Relaxed surfaces of HfW2O8 (C2/m)

Miller indices refer to the conventional cell with roughly a = 10.3 Å, b = 5.4 Å, c = 6.7 Å, beta = 96.5°. A slab's termination, or an adsorbate's site, needn't be the most stable one. Unless it was free, the lattice is the bulk crystal's, which may come from another functional.

A (001) slab (2 Hf, 16 O and 4 W atoms), relaxed in r2SCAN with the first 7 atoms held:
22
Lattice="5.2985 0 0 -2.6492 5.0194 0 0 0 27.3528" pbc="T T F"
O 1.393 1.107 11.922
O 3.905 1.107 11.922
O 2.649 3.598 12.504
W 2.649 1.896 12.982
O 1.325 1.784 14.371
O 3.974 1.784 14.371
W 0 1.671 15.76
O -0.747 3.504 7.288
O 0.747 3.504 7.288
W 0 3.109 8.982
O 0 1.356 9.342
O -1.336 3.847 9.928
O 1.336 3.847 9.928
Hf 0 0.035 10.919
O 0 0.001 16.305
O -1.233 2.518 16.817
O 1.233 2.518 16.817
Hf 2.649 3.458 17.863
O -1.416 4.813 18.863
O 1.416 4.813 18.863
W 2.649 0.678 19.366
O 2.649 2.463 19.647
